Relaxed surfaces of PdSb (P63/mmc)

Miller indices refer to the conventional cell with roughly a = 4.1 Å, c = 5.6 Å. A slab's termination, or an adsorbate's site, needn't be the most stable one. Unless it was free, the lattice is the bulk crystal's, which may come from another functional.

A (10-10) slab (6 Pd and 6 Sb atoms), relaxed in RPBE:
12
Lattice="4.1749 0 0 0 5.7423 0 0 0 23.9216" pbc="T T F"
Sb 0 4.307 7.347
Pd 2.087 2.899 8.485
Pd 2.087 5.715 8.485
Sb 0 1.436 9.461
Sb 2.087 4.307 10.841
Pd 0 0 11.961
Pd 0 2.871 11.961
Sb 2.087 1.436 13.08
Sb 0 4.307 14.46
Pd 2.087 0.028 15.436
Pd 2.087 2.843 15.436
Sb 0 1.436 16.575

A (10-10) slab with OH added as an adsorbate (1 H, 1 O, 12 Pd and 12 Sb atoms), relaxed in RPBE with the first 14 atoms held:
26
Lattice="4.1749 5.7423 0 -4.1749 5.7423 0 0 0 23.9216" pbc="T T F"
Sb 0 4.307 6.097
Sb 0 10.049 6.097
Pd -2.087 2.899 7.235
Pd 2.087 2.899 7.235
Pd -2.087 5.715 7.235
Pd 2.087 5.715 7.235
Sb 0 1.436 8.211
Sb 0 7.178 8.211
Sb -2.087 4.307 9.591
Sb 2.087 4.307 9.591
Pd 0 0 10.711
Pd 0 2.871 10.711
Pd 0 5.742 10.711
Pd 0 8.613 10.711
Sb -2.071 7.178 11.836
Sb 2.073 7.179 11.833
Sb 0.005 4.343 13.19
Sb 0.006 10.009 13.19
Pd -2.064 5.763 14.218
Pd 2.076 5.763 14.215
Pd -2.059 8.589 14.221
Pd 2.073 8.589 14.222
Sb 0.001 1.434 15.272
Sb 0.006 7.171 15.377
O -0.128 1.41 17.291
H 0.762 1.389 17.686

A (10-10) slab with OH added as an adsorbate (1 H, 1 O, 12 Pd and 12 Sb atoms), relaxed in RPBE with the first 14 atoms held:
26
Lattice="4.1749 5.7423 0 -4.1749 5.7423 0 0 0 23.9216" pbc="T T F"
Sb 0 4.307 6.097
Sb 0 10.049 6.097
Pd -2.087 2.899 7.235
Pd 2.087 2.899 7.235
Pd -2.087 5.715 7.235
Pd 2.087 5.715 7.235
Sb 0 1.436 8.211
Sb 0 7.178 8.211
Sb -2.087 4.307 9.591
Sb 2.087 4.307 9.591
Pd 0 0 10.711
Pd 0 2.871 10.711
Pd 0 5.742 10.711
Pd 0 8.613 10.711
Sb -2.068 7.166 11.869
Sb 2.067 7.167 11.87
Sb 0.003 10.118 13.116
Sb 0 4.341 13.154
Pd -2.004 8.658 14.106
Pd 2.01 8.657 14.109
Pd -2.066 5.811 14.276
Pd 2.068 5.809 14.278
Sb 0.002 7.281 15.314
Sb 0.002 0.404 15.894
O 0.005 2.435 16.309
H 0.011 2.564 17.275

A (10-10) slab with O2H added as an adsorbate (1 H, 2 O, 12 Pd and 12 Sb atoms), relaxed in RPBE with the first 14 atoms held:
27
Lattice="4.1749 5.7423 0 -4.1749 5.7423 0 0 0 23.9216" pbc="T T F"
Sb 0 4.307 6.097
Sb 0 10.049 6.097
Pd -2.087 2.899 7.235
Pd 2.087 2.899 7.235
Pd -2.087 5.715 7.235
Pd 2.087 5.715 7.235
Sb 0 1.436 8.211
Sb 0 7.178 8.211
Sb -2.087 4.307 9.591
Sb 2.087 4.307 9.591
Pd 0 0 10.711
Pd 0 2.871 10.711
Pd 0 5.742 10.711
Pd 0 8.613 10.711
Sb -2.071 7.18 11.835
Sb 2.071 7.178 11.842
Sb 0.009 4.355 13.196
Sb 0.007 10.014 13.188
Pd -2.067 5.77 14.219
Pd 2.083 5.772 14.233
Pd -2.062 8.597 14.216
Pd 2.074 8.594 14.219
Sb 0.012 1.453 15.281
Sb 0.004 7.18 15.375
O -0.119 1.468 17.359
O -2.949 7.2 17.965
H 1.224 2.342 18.385
